Relaxed structures: Pmc21 AlGaN2(100) [wurtzite (11-20)] on P4/ncc Sr3SiO5(110)

4 cells of AlGaN2(100) on 1 of Sr3SiO5(110), with [001] along [1-10]; the film is strained by −0.8% and −4.1% in the plane and +1.6% along its normal. The learned potential PET-MAD placed the film on the substrate, for up to three pairs of terminations. DFT then relaxed up to 6 Å on each side of the interface, with the rest of the substrate held and the rest of the film rigid, and the same atoms of each slab alone.

The interface (48 Al, 48 Ga, 96 N, 80 O, 16 Si and 48 Sr atoms), relaxed in r2SCAN+rVV10:
336
Lattice="9.7616 0 0 0 10.7872 0 0 0 51.84" pbc="T T F"
O 7.824 8.396 6.542
O 6.823 2.917 6.552
Sr 7.28 5.255 6.728
Sr 7.367 10.729 6.721
Sr 4.749 2.405 7.052
Sr 0.114 7.836 7.051
O 9.662 4.803 7.374
O 4.971 10.264 7.354
O 9.488 0.909 7.57
O 5.175 6.287 7.555
O 3.806 4.108 8.584
O 1.08 9.508 8.597
Sr 7.974 2.668 8.793
Si 4.896 5.316 8.821
Si 0.02 5.46 8.844
Sr 6.672 8.075 8.756
Si 9.753 10.717 8.833
Si 4.853 0.073 8.851
Sr 1.767 2.731 8.931
O 8.55 6.54 8.938
Sr 3.108 8.113 8.931
O 6.092 1.139 8.986
O 3.524 0.998 9.09
O 1.353 6.383 9.071
O 6.298 4.517 9.172
O 8.35 9.922 9.181
O 9.683 4.288 9.977
O 4.945 9.66 9.954
O 0.391 0.925 10.082
O 4.489 6.309 10.068
Sr 4.915 2.737 10.644
Sr 9.722 8.127 10.643
Sr 2.449 0.073 11.297
O 7.398 2.451 11.316
O 2.43 2.983 11.27
Sr 7.368 5.364 11.272
Sr 2.429 5.469 11.295
O 7.244 7.842 11.307
O 2.448 8.368 11.269
Sr 7.269 10.756 11.272
Sr 0 2.697 11.907
Sr 4.881 8.09 11.907
O 4.632 0.995 12.443
O 5.129 4.399 12.443
O 0.248 6.388 12.443
O 9.513 9.792 12.443
O 1.274 0.995 13.468
O 8.488 4.399 13.468
O 3.607 6.388 13.468
O 6.154 9.792 13.468
Si 0 0 13.717
Si 4.881 0 13.717
Sr 3.071 2.697 13.717
Sr 6.69 2.697 13.717
Si 0 5.394 13.717
Si 4.881 5.394 13.717
Sr 1.81 8.09 13.717
Sr 7.952 8.09 13.717
O 8.488 0.995 13.965
O 1.274 4.399 13.965
O 6.154 6.388 13.965
O 3.607 9.792 13.965
O 5.129 0.995 14.99
O 4.632 4.399 14.99
O 9.513 6.388 14.99
O 0.248 9.792 14.99
Sr 0 2.697 15.526
Sr 4.881 8.09 15.526
Sr 7.321 0.075 16.157
O 2.44 2.415 16.157
O 7.321 2.979 16.157
Sr 2.44 5.318 16.157
Sr 7.321 5.469 16.157
O 2.44 7.809 16.157
O 7.321 8.372 16.157
Sr 2.44 10.712 16.157
Sr 4.881 2.697 16.788
Sr 0 8.09 16.788
O 9.513 0.995 17.324
O 0.248 4.399 17.324
O 5.129 6.388 17.324
O 4.632 9.792 17.324
O 6.154 0.995 18.349
O 3.607 4.399 18.349
O 8.488 6.388 18.349
O 1.274 9.792 18.349
Si 0 0 18.597
Si 4.881 0 18.597
Sr 1.81 2.697 18.597
Sr 7.952 2.697 18.597
Si 0 5.394 18.597
Si 4.881 5.394 18.597
Sr 3.071 8.09 18.597
Sr 6.69 8.09 18.597
O 3.607 0.995 18.846
O 6.154 4.399 18.846
O 1.274 6.388 18.846
O 8.488 9.792 18.846
O 0.248 0.995 19.871
O 9.513 4.399 19.871
O 4.632 6.388 19.871
O 5.129 9.792 19.871
Sr 4.897 2.706 20.375
Sr 0.006 8.114 20.39
O 7.29 2.477 21.035
O 2.49 2.906 21.026
Sr 7.317 5.318 21.049
Sr 2.364 5.411 21.006
O 7.383 7.895 21.04
O 2.363 8.415 21.021
Sr 2.53 0.11 21.068
Sr 7.286 10.739 21.106
Sr 4.855 8.097 21.649
Sr 9.76 2.666 21.686
O 4.858 0.92 22.093
O 0.098 6.345 22.096
O 5.059 4.31 22.33
O 9.589 9.624 22.877
O 3.46 6.351 23.108
O 1.361 0.965 23.301
O 8.386 4.398 23.251
O 6.252 9.724 23.299
Si 9.712 5.339 23.385
O 6.007 6.582 23.426
Sr 7.977 7.906 23.434
Sr 1.761 8.122 23.441
Si 4.975 10.733 23.412
O 8.552 1.241 23.516
Sr 6.613 2.662 23.467
Sr 3.183 2.786 23.463
O 1.187 4.256 23.457
Si 4.818 5.478 23.457
O 3.699 9.692 23.503
Si 9.748 0.177 23.787
O 4.919 0.984 24.645
O 0.026 6.327 24.66
O 4.589 4.786 24.895
Sr 4.935 8.049 25.202
Sr 9.736 2.717 25.257
Sr 2.285 5.529 25.445
O 0.181 10.769 25.433
Sr 2.682 0.27 25.464
O 2.294 2.626 25.776
O 2.71 7.916 25.802
Ga 2.152 8.425 27.514
Ga 9.486 10.205 27.467
Ga 2.193 3.06 27.585
N 5.334 8.368 27.648
N 7.62 10.365 27.613
N 5.232 2.958 27.681
N 0.263 3.093 27.686
N 2.771 4.881 27.74
N 7.617 4.947 27.653
N 0.275 8.432 27.652
N 2.853 10.231 27.732
Ga 4.598 4.686 27.78
Ga 7.019 3.201 27.902
Ga 9.424 4.814 27.94
Ga 7.17 8.609 27.909
Ga 4.669 10.1 27.941
N 0.372 0.393 29.122
Al 2.225 0.347 29.209
Al 7.168 0.382 29.222
N 2.804 2.122 29.192
Al 4.66 2.133 29.232
Al 9.582 2.164 29.224
N 5.258 5.766 29.233
Al 7.104 5.781 29.243
N 2.826 7.539 29.178
Al 4.673 7.523 29.206
Al 9.601 7.613 29.225
N 5.31 0.395 29.313
N 7.729 2.142 29.289
N 0.406 5.836 29.305
Al 2.262 5.77 29.256
N 7.739 7.516 29.311
N 0.32 3.014 30.844
Ga 2.246 3.045 30.813
N 5.183 2.999 30.848
N 7.631 4.911 30.849
Ga 2.254 8.446 30.799
N 5.192 8.393 30.828
N 2.75 10.314 30.843
N 7.653 10.307 30.841
Ga 9.58 10.275 30.78
Ga 7.109 3.052 30.88
N 2.757 4.908 30.862
Ga 4.674 4.859 30.858
Ga 9.561 4.872 30.882
N 0.333 8.424 30.853
Ga 7.122 8.456 30.884
Ga 4.672 10.257 30.888
N 0.374 0.387 32.417
Al 2.23 0.362 32.436
Al 7.139 0.365 32.436
N 2.816 2.136 32.43
N 7.711 2.138 32.45
Al 4.672 2.159 32.444
Al 9.572 2.162 32.435
Al 2.243 5.763 32.444
N 5.266 5.786 32.438
Al 7.123 5.762 32.444
N 2.82 7.538 32.425
Al 4.675 7.556 32.435
Al 9.574 7.573 32.433
N 5.276 0.391 32.452
N 0.384 5.795 32.452
N 7.711 7.531 32.451
N 0.316 3.017 34.033
N 5.196 3.017 34.033
Ga 2.242 3.051 34.034
Ga 7.123 3.051 34.034
N 2.757 4.906 34.033
Ga 4.682 4.872 34.033
N 7.637 4.906 34.033
Ga 9.563 4.872 34.033
N 0.316 8.411 34.033
Ga 2.242 8.445 34.034
N 5.196 8.411 34.033
Ga 7.123 8.445 34.034
N 2.757 10.3 34.033
Ga 4.682 10.266 34.033
N 7.637 10.3 34.033
Ga 9.563 10.266 34.033
N 0.387 0.389 35.629
Al 2.245 0.365 35.629
N 5.268 0.389 35.629
Al 7.126 0.365 35.629
N 2.825 2.141 35.63
N 7.706 2.141 35.63
Al 4.684 2.165 35.629
Al 9.564 2.165 35.629
N 0.387 5.782 35.629
Al 2.245 5.758 35.629
N 5.268 5.782 35.629
Al 7.126 5.758 35.629
N 2.825 7.535 35.63
N 7.706 7.535 35.63
Al 4.684 7.558 35.629
Al 9.564 7.558 35.629
N 0.316 3.017 37.225
N 5.196 3.017 37.225
Ga 2.242 3.051 37.226
Ga 7.123 3.051 37.226
N 2.757 4.906 37.226
Ga 4.682 4.872 37.225
N 7.637 4.906 37.226
Ga 9.563 4.872 37.225
N 0.316 8.411 37.225
Ga 2.242 8.445 37.226
N 5.196 8.411 37.225
Ga 7.123 8.445 37.226
N 2.757 10.3 37.226
Ga 4.682 10.266 37.225
N 7.637 10.3 37.226
Ga 9.563 10.266 37.225
N 0.387 0.389 38.821
Al 2.245 0.365 38.822
N 5.268 0.389 38.821
Al 7.126 0.365 38.822
N 2.825 2.141 38.822
N 7.706 2.141 38.822
Al 4.684 2.165 38.821
Al 9.564 2.165 38.821
N 0.387 5.782 38.821
Al 2.245 5.758 38.822
N 5.268 5.782 38.821
Al 7.126 5.758 38.822
N 2.825 7.535 38.822
N 7.706 7.535 38.822
Al 4.684 7.558 38.821
Al 9.564 7.558 38.821
N 0.323 3.014 40.411
N 5.204 3.014 40.411
Ga 2.249 3.053 40.416
Ga 7.13 3.053 40.416
N 2.764 4.909 40.411
Ga 4.689 4.87 40.416
N 7.645 4.909 40.411
Ga 9.57 4.87 40.416
N 0.323 8.408 40.411
Ga 2.249 8.447 40.416
N 5.204 8.408 40.411
Ga 7.13 8.447 40.416
N 2.764 10.302 40.411
Ga 4.689 10.264 40.416
N 7.645 10.302 40.411
Ga 9.57 10.264 40.416
N 0.382 0.382 42.016
Al 2.245 0.37 41.99
N 5.263 0.382 42.016
Al 7.126 0.37 41.99
N 2.822 2.146 42.016
N 7.702 2.146 42.016
Al 4.684 2.158 41.989
Al 9.565 2.158 41.989
N 0.382 5.775 42.016
Al 2.245 5.764 41.99
N 5.263 5.775 42.016
Al 7.126 5.764 41.99
N 2.822 7.54 42.016
N 7.702 7.54 42.016
Al 4.684 7.551 41.989
Al 9.565 7.551 41.989
N 0.331 3.015 43.593
N 5.212 3.015 43.593
Ga 2.255 3.06 43.648
Ga 7.136 3.06 43.648
N 2.772 4.907 43.594
Ga 4.695 4.862 43.649
N 7.653 4.907 43.594
Ga 9.576 4.862 43.649
N 0.331 8.409 43.593
N 5.212 8.409 43.593
Ga 2.255 8.454 43.648
Ga 7.136 8.454 43.648
N 2.772 10.3 43.594
Ga 4.695 10.255 43.649
N 7.653 10.3 43.594
Ga 9.576 10.255 43.649
Al 2.158 0.525 45.006
Al 7.038 0.525 45.006
Al 4.597 2.003 45.004
Al 9.478 2.003 45.004
Al 2.158 5.919 45.006
Al 7.038 5.919 45.006
Al 4.597 7.396 45.004
Al 9.478 7.396 45.004
N 0.402 0.36 45.23
N 5.283 0.36 45.23
N 2.842 2.168 45.23
N 7.722 2.168 45.23
N 0.402 5.754 45.23
N 5.283 5.754 45.23
N 2.842 7.562 45.23
N 7.722 7.562 45.23

The strained slab of Pmc21 AlGaN2(100) [wurtzite (11-20)] alone (48 Al, 48 Ga and 96 N atoms), relaxed in r2SCAN+rVV10:
192
Lattice="9.7616 0 0 0 10.7872 0 0 0 30.72" pbc="T T F"
N 0.334 2.958 6.571
N 5.215 2.958 6.571
N 2.775 4.885 6.572
N 7.656 4.885 6.572
N 0.334 8.351 6.571
N 5.215 8.351 6.571
N 2.775 10.279 6.572
N 7.656 10.279 6.572
Ga 2.145 3.154 6.737
Ga 7.026 3.154 6.737
Ga 4.585 4.689 6.737
Ga 9.466 4.689 6.737
Ga 2.145 8.547 6.737
Ga 7.026 8.547 6.737
Ga 4.585 10.083 6.737
Ga 9.466 10.083 6.737
Al 2.248 0.337 8.133
Al 7.129 0.337 8.133
Al 4.688 2.113 8.133
Al 9.569 2.113 8.133
Al 2.248 5.731 8.133
Al 7.129 5.731 8.133
Al 4.689 7.506 8.133
Al 9.569 7.506 8.133
N 0.395 0.353 8.166
N 5.276 0.353 8.166
N 2.835 2.097 8.166
N 7.716 2.097 8.166
N 0.395 5.746 8.166
N 5.276 5.746 8.166
N 2.835 7.491 8.166
N 7.716 7.49 8.166
N 0.317 2.967 9.76
Ga 2.242 3.016 9.773
N 5.198 2.967 9.76
Ga 7.123 3.016 9.773
Ga 4.683 4.827 9.773
Ga 9.563 4.827 9.773
N 2.758 4.877 9.76
N 7.638 4.877 9.76
N 0.317 8.36 9.76
Ga 2.242 8.41 9.773
N 5.198 8.36 9.76
Ga 7.123 8.41 9.773
Ga 4.683 10.221 9.773
Ga 9.564 10.221 9.773
N 2.758 10.271 9.76
N 7.638 10.27 9.76
Al 2.246 0.326 11.354
Al 7.127 0.326 11.354
N 0.387 0.352 11.358
N 5.268 0.352 11.358
N 2.827 2.098 11.359
Al 4.686 2.124 11.354
N 7.708 2.098 11.359
Al 9.567 2.124 11.354
N 0.387 5.746 11.358
Al 2.246 5.72 11.354
N 5.268 5.746 11.358
Al 7.126 5.72 11.354
N 2.827 7.492 11.359
Al 4.686 7.518 11.354
N 7.708 7.492 11.359
Al 9.567 7.518 11.354
N 0.319 2.978 12.95
N 5.2 2.978 12.95
Ga 4.686 4.833 12.949
Ga 9.567 4.833 12.949
N 0.319 8.371 12.95
N 5.2 8.371 12.95
Ga 4.686 10.226 12.949
Ga 9.567 10.226 12.949
Ga 2.245 3.012 12.95
Ga 7.126 3.012 12.95
N 2.76 4.866 12.95
N 7.641 4.866 12.95
Ga 2.245 8.405 12.95
Ga 7.126 8.405 12.95
N 2.76 10.26 12.95
N 7.641 10.26 12.95
N 0.39 0.349 14.546
Al 2.249 0.325 14.546
N 5.271 0.349 14.546
Al 7.13 0.325 14.546
N 2.829 2.102 14.547
Al 4.687 2.125 14.546
N 7.71 2.102 14.547
Al 9.568 2.125 14.546
N 0.39 5.743 14.546
Al 2.249 5.719 14.546
N 5.271 5.743 14.546
Al 7.13 5.719 14.546
N 2.829 7.495 14.547
Al 4.687 7.519 14.546
N 7.71 7.495 14.547
Al 9.568 7.519 14.546
N 0.319 2.978 16.142
Ga 2.245 3.012 16.143
N 5.2 2.978 16.142
Ga 7.126 3.012 16.143
Ga 4.686 4.833 16.142
Ga 9.567 4.833 16.142
N 2.76 4.866 16.142
N 7.641 4.866 16.142
N 0.319 8.371 16.142
Ga 2.245 8.405 16.143
N 5.2 8.371 16.142
Ga 7.126 8.405 16.143
Ga 4.686 10.226 16.142
Ga 9.567 10.226 16.142
N 2.76 10.26 16.142
N 7.641 10.26 16.142
N 0.39 0.349 17.738
Al 2.249 0.325 17.738
N 5.271 0.349 17.738
Al 7.13 0.325 17.738
N 2.829 2.102 17.739
Al 4.687 2.125 17.738
N 7.71 2.102 17.739
Al 9.568 2.125 17.738
N 0.39 5.743 17.738
Al 2.249 5.719 17.738
N 5.271 5.743 17.738
Al 7.13 5.719 17.738
N 2.829 7.495 17.739
Al 4.687 7.519 17.738
N 7.71 7.495 17.739
Al 9.568 7.519 17.738
N 0.327 2.975 19.328
Ga 2.252 3.014 19.333
N 5.208 2.975 19.328
Ga 7.133 3.014 19.333
Ga 4.693 4.83 19.332
Ga 9.574 4.83 19.332
N 2.768 4.869 19.328
N 7.649 4.869 19.328
N 0.327 8.368 19.328
Ga 2.252 8.407 19.333
N 5.208 8.368 19.328
Ga 7.133 8.407 19.333
Ga 4.693 10.224 19.332
Ga 9.574 10.224 19.332
N 2.768 10.263 19.328
N 7.649 10.263 19.328
N 0.386 0.342 20.933
Al 2.249 0.331 20.907
N 5.267 0.342 20.933
Al 7.13 0.331 20.907
N 2.825 2.107 20.932
Al 4.688 2.118 20.906
N 7.706 2.107 20.932
Al 9.569 2.118 20.906
N 0.386 5.736 20.933
Al 2.249 5.724 20.907
N 5.267 5.736 20.933
Al 7.13 5.724 20.907
N 2.825 7.5 20.932
Al 4.688 7.512 20.906
N 7.706 7.5 20.932
Al 9.569 7.512 20.906
N 0.335 2.975 22.51
N 5.215 2.975 22.51
N 2.776 4.867 22.511
N 7.656 4.867 22.511
N 0.335 8.369 22.51
N 5.215 8.369 22.51
N 2.776 10.261 22.511
N 7.656 10.261 22.511
Ga 2.259 3.021 22.565
Ga 7.14 3.021 22.565
Ga 4.699 4.822 22.566
Ga 9.58 4.822 22.566
Ga 2.259 8.414 22.565
Ga 7.14 8.414 22.565
Ga 4.699 10.216 22.566
Ga 9.58 10.216 22.566
Al 2.161 0.486 23.923
Al 7.042 0.486 23.923
Al 4.601 1.963 23.921
Al 9.481 1.963 23.921
Al 2.161 5.879 23.923
Al 7.042 5.879 23.923
Al 4.601 7.357 23.921
Al 9.481 7.357 23.921
N 0.406 0.32 24.147
N 5.287 0.32 24.147
N 2.845 2.129 24.146
N 7.726 2.129 24.146
N 0.406 5.714 24.147
N 5.287 5.714 24.147
N 2.845 7.522 24.146
N 7.726 7.522 24.146
